Relaxed structures: F-43m YNiSb(110) on Fmmm Cs2P3(111)

4 cells of YNiSb(110) on 2 of Cs2P3(111), with [1-10] along [01-1]; the film is strained by +4.3% and −4.0% in the plane and −0.1% along its normal. The learned potential PET-MAD placed the film on the substrate, for up to three pairs of terminations. DFT then relaxed up to 6 Å on each side of the interface, with the rest of the substrate held and the rest of the film rigid, and the same atoms of each slab alone.

The interface (32 Cs, 40 Ni, 48 P, 40 Sb and 40 Y atoms), relaxed in r2SCAN+rVV10:
200
Lattice="-3.6265 8.2317 0 -10.094 -8.2317 0 0 0 60.48" pbc="T T F"
Cs -10.239 2.453 7.754
Cs -3.379 2.453 7.754
P -10.094 -6.954 7.903
P -6.86 1.278 7.903
Cs -11.474 -1.653 8.147
Cs -4.614 -1.653 8.147
P -10.117 -4.985 8.732
P -8.091 -0.25 8.744
P -1.231 -0.25 8.744
P -6.884 3.247 8.732
P -11.355 -4.53 10.434
P -9.392 0.212 10.389
P -2.532 0.212 10.389
P -8.122 3.702 10.434
Cs -7.922 -3.092 11.158
Cs -4.688 5.139 11.158
P -9.397 2.178 11.256
P -2.537 2.178 11.256
Cs -9.255 -7.277 11.408
Cs -6.021 0.955 11.408
Cs -9.734 -0.288 14.015
Cs -2.874 -0.288 14.015
P -6.374 -1.523 14.138
P -3.141 6.709 14.138
Cs -11.076 -4.512 14.251
Cs -7.842 3.72 14.251
P -7.646 -3.07 14.911
P -4.412 5.161 14.911
P -9.608 -7.806 15.03
P -6.374 0.426 15.03
P -8.917 -2.643 16.586
P -5.683 5.589 16.586
P -7.646 0.853 16.706
P -0.785 0.853 16.706
Cs -7.449 -5.937 17.365
Cs -4.215 2.295 17.365
P -8.917 -0.694 17.478
P -2.057 -0.694 17.478
Cs -12.417 -1.929 17.602
Cs -5.557 -1.929 17.602
Cs -9.341 -3.137 20.243
Cs -6.108 5.094 20.243
P -5.982 -4.372 20.366
P -2.748 3.859 20.366
Cs -7.449 0.87 20.479
Cs -0.589 0.87 20.479
P -10.879 2.312 21.139
P -4.019 2.312 21.139
P -5.982 -2.423 21.258
P -2.748 5.809 21.258
P -8.524 -5.492 22.815
P -5.29 2.739 22.815
P -7.253 -1.996 22.934
P -4.019 6.236 22.934
Cs -10.683 -0.554 23.593
Cs -3.823 -0.554 23.593
P -8.524 -3.543 23.706
P -5.29 4.688 23.706
Cs -8.791 3.454 23.83
Cs -1.931 3.454 23.83
Cs -5.875 2.337 26.308
Cs -8.807 -6.079 26.384
Cs -4.107 6.653 26.408
P -9.111 0.85 26.494
P -2.497 1.456 26.614
Cs -6.984 -2.057 26.73
P -10.216 -0.888 27.212
P -2.908 3.44 27.501
P -3.486 -0.083 27.757
P -9.371 2.541 27.858
P -9.538 -1.572 29.189
P -3.917 3.459 29.407
Cs -4.085 -3.068 29.617
Cs -6.728 0.783 29.617
Cs -10.332 -5.094 29.732
P -2.492 0.226 29.75
P -10.258 1.92 29.733
Cs -12.932 -1.246 29.82
P -9.956 -0.039 30.633
P -3.683 1.78 30.723
Y -4.033 4.143 32.521
Y -8.271 -1.961 32.583
Sb -5.282 -1.074 32.647
Ni -10.617 -0.429 32.616
Y -2.286 0.017 32.587
Ni -4.651 1.542 32.611
Y -10.031 2.202 32.559
Sb -9.399 -7.169 32.719
Sb -11.207 -3.057 32.676
Sb -7.022 3.077 32.653
Ni -8.92 -4.601 32.886
Ni -6.545 5.619 32.855
Ni -6.824 -1.536 34.849
Sb -9.194 0.04 34.836
Sb -3.247 2.061 34.849
Sb -4.999 6.184 34.831
Y -10.387 -5.086 34.923
Sb -7.359 -4.069 34.852
Y -4.401 -3.027 34.904
Y -12.162 -0.972 34.876
Ni -0.843 0.504 34.897
Y -6.221 1.074 34.864
Ni -8.615 2.58 34.886
Ni -2.691 4.628 34.856
Sb -9.461 -7.187 37.111
Ni -8.818 -4.632 37.115
Sb -11.287 -3.059 37.111
Y -8.306 -2.006 37.09
Sb -5.332 -1.005 37.105
Ni -10.637 -0.514 37.097
Y -2.346 0.036 37.093
Ni -4.687 1.536 37.093
Y -10.113 2.108 37.091
Sb -7.131 3.097 37.103
Y -4.16 4.156 37.092
Ni -6.482 5.642 37.112
Y -10.361 -5.09 39.325
Sb -7.382 -4.096 39.324
Y -4.407 -3.032 39.325
Ni -6.764 -1.539 39.324
Y -12.174 -0.974 39.325
Sb -9.195 0.02 39.324
Ni -0.81 0.519 39.324
Y -6.221 1.084 39.325
Sb -3.242 2.078 39.324
Ni -8.577 2.577 39.324
Ni -2.624 4.635 39.324
Sb -5.055 6.194 39.324
Sb -9.452 -7.182 41.552
Ni -8.834 -4.625 41.552
Sb -11.265 -3.066 41.552
Y -8.291 -2.003 41.553
Sb -5.312 -1.009 41.552
Ni -10.647 -0.51 41.552
Y -2.337 0.055 41.553
Ni -4.694 1.548 41.552
Y -10.104 2.113 41.553
Sb -7.125 3.107 41.552
Y -4.15 4.171 41.553
Ni -6.507 5.664 41.552
Y -10.361 -5.09 43.781
Sb -7.382 -4.096 43.781
Y -4.407 -3.032 43.781
Ni -6.764 -1.539 43.781
Y -12.174 -0.974 43.781
Sb -9.195 0.02 43.781
Ni -0.81 0.519 43.781
Y -6.221 1.084 43.781
Sb -3.242 2.078 43.781
Ni -8.577 2.577 43.781
Ni -2.624 4.635 43.781
Sb -5.055 6.194 43.781
Sb -9.452 -7.182 46.009
Ni -8.834 -4.625 46.009
Sb -11.265 -3.066 46.009
Y -8.291 -2.003 46.01
Sb -5.312 -1.009 46.009
Ni -10.647 -0.51 46.009
Y -2.337 0.055 46.01
Ni -4.694 1.548 46.009
Y -10.104 2.113 46.01
Sb -7.125 3.107 46.009
Y -4.15 4.171 46.01
Ni -6.507 5.664 46.009
Y -10.361 -5.09 48.238
Sb -7.382 -4.096 48.237
Y -4.407 -3.032 48.238
Ni -6.764 -1.539 48.237
Y -12.174 -0.974 48.238
Sb -9.195 0.02 48.237
Ni -0.81 0.519 48.237
Y -6.221 1.084 48.238
Sb -3.242 2.078 48.237
Ni -8.577 2.577 48.237
Ni -2.624 4.635 48.237
Sb -5.055 6.194 48.237
Sb -9.451 -7.18 50.479
Ni -8.855 -4.637 50.46
Sb -11.264 -3.064 50.479
Y -8.303 -2.007 50.455
Sb -5.31 -1.007 50.479
Ni -10.668 -0.521 50.46
Y -2.349 0.051 50.455
Ni -4.715 1.537 50.46
Y -10.116 2.109 50.455
Sb -7.123 3.109 50.479
Y -4.162 4.167 50.455
Ni -6.528 5.653 50.46
Ni -6.854 -1.546 52.514
Ni -0.901 0.512 52.514
Ni -8.668 2.57 52.514
Ni -2.714 4.628 52.514
Y -10.319 -5.06 52.694
Y -4.365 -3.002 52.694
Y -12.132 -0.944 52.694
Y -6.178 1.114 52.694
Sb -7.298 -4.121 52.769
Sb -9.111 -0.005 52.769
Sb -3.158 2.053 52.769
Sb -4.971 6.169 52.769

The strained slab of F-43m YNiSb(110) alone (40 Ni, 40 Sb and 40 Y atoms), relaxed in r2SCAN+rVV10:
120
Lattice="-3.6265 8.2317 0 -10.094 -8.2317 0 0 0 33.6" pbc="T T F"
Sb -9.416 -7.216 6.682
Sb -11.229 -3.1 6.682
Sb -5.275 -1.042 6.682
Sb -7.088 3.074 6.682
Y -8.286 -2.013 6.786
Y -2.332 0.045 6.786
Y -10.099 2.103 6.787
Y -4.145 4.161 6.786
Ni -8.889 -4.653 6.98
Ni -10.702 -0.537 6.98
Ni -4.748 1.521 6.98
Ni -6.562 5.637 6.98
Y -10.381 -5.076 8.996
Sb -7.372 -4.089 8.98
Y -4.427 -3.018 8.996
Ni -6.854 -1.54 9.003
Y -12.194 -0.96 8.996
Sb -9.185 0.027 8.98
Ni -0.9 0.518 9.002
Y -6.241 1.098 8.996
Sb -3.232 2.085 8.98
Ni -8.667 2.576 9.003
Ni -2.714 4.634 9.002
Sb -5.045 6.201 8.98
Sb -9.476 -7.175 11.226
Ni -8.834 -4.63 11.235
Sb -11.29 -3.06 11.226
Y -8.315 -2.008 11.222
Sb -5.336 -1.002 11.226
Ni -10.648 -0.514 11.235
Y -2.361 0.05 11.222
Ni -4.694 1.544 11.235
Y -10.128 2.108 11.222
Sb -7.149 3.114 11.226
Y -4.174 4.165 11.222
Ni -6.507 5.66 11.235
Sb -7.395 -4.089 13.45
Ni -6.777 -1.532 13.45
Sb -9.208 0.027 13.45
Ni -0.823 0.526 13.45
Sb -3.254 2.085 13.45
Ni -8.59 2.583 13.45
Ni -2.636 4.641 13.45
Sb -5.068 6.2 13.45
Y -10.374 -5.083 13.45
Y -4.42 -3.026 13.45
Y -12.187 -0.968 13.45
Y -6.233 1.09 13.45
Sb -9.465 -7.176 15.678
Ni -8.847 -4.619 15.678
Sb -11.278 -3.06 15.678
Y -8.304 -1.997 15.679
Sb -5.325 -1.002 15.678
Ni -10.66 -0.503 15.678
Y -2.35 0.061 15.679
Ni -4.707 1.555 15.678
Y -10.117 2.119 15.679
Sb -7.138 3.114 15.678
Y -4.163 4.177 15.679
Ni -6.52 5.67 15.678
Y -10.374 -5.083 17.907
Sb -7.395 -4.089 17.906
Y -4.42 -3.026 17.907
Ni -6.777 -1.532 17.906
Y -12.187 -0.968 17.907
Sb -9.208 0.027 17.906
Ni -0.823 0.526 17.906
Y -6.233 1.09 17.907
Sb -3.254 2.085 17.906
Ni -8.59 2.583 17.906
Ni -2.636 4.641 17.906
Sb -5.068 6.2 17.906
Sb -9.465 -7.176 20.134
Ni -8.847 -4.619 20.134
Sb -11.278 -3.06 20.134
Y -8.304 -1.997 20.135
Sb -5.325 -1.002 20.134
Ni -10.66 -0.503 20.134
Y -2.35 0.061 20.135
Ni -4.707 1.555 20.134
Y -10.117 2.119 20.135
Sb -7.138 3.114 20.134
Y -4.163 4.177 20.135
Ni -6.52 5.67 20.134
Y -10.374 -5.083 22.363
Sb -7.395 -4.089 22.363
Y -4.42 -3.026 22.363
Ni -6.777 -1.532 22.363
Y -12.187 -0.968 22.363
Sb -9.208 0.027 22.363
Ni -0.823 0.526 22.363
Y -6.233 1.09 22.363
Sb -3.254 2.085 22.363
Ni -8.59 2.583 22.363
Ni -2.636 4.641 22.363
Sb -5.068 6.2 22.363
Sb -9.463 -7.174 24.604
Ni -8.868 -4.63 24.586
Sb -11.277 -3.058 24.604
Y -8.316 -2.001 24.581
Sb -5.323 -1 24.604
Ni -10.681 -0.515 24.586
Y -2.362 0.057 24.581
Ni -4.728 1.543 24.586
Y -10.129 2.115 24.581
Sb -7.136 3.115 24.604
Y -4.175 4.173 24.581
Ni -6.541 5.659 24.586
Ni -6.867 -1.54 26.639
Ni -0.914 0.518 26.639
Ni -8.68 2.576 26.639
Ni -2.727 4.634 26.639
Y -10.332 -5.054 26.82
Y -4.378 -2.996 26.82
Y -12.145 -0.938 26.82
Y -6.191 1.12 26.82
Sb -7.311 -4.115 26.894
Sb -9.124 0.001 26.894
Sb -3.171 2.059 26.894
Sb -4.984 6.175 26.894
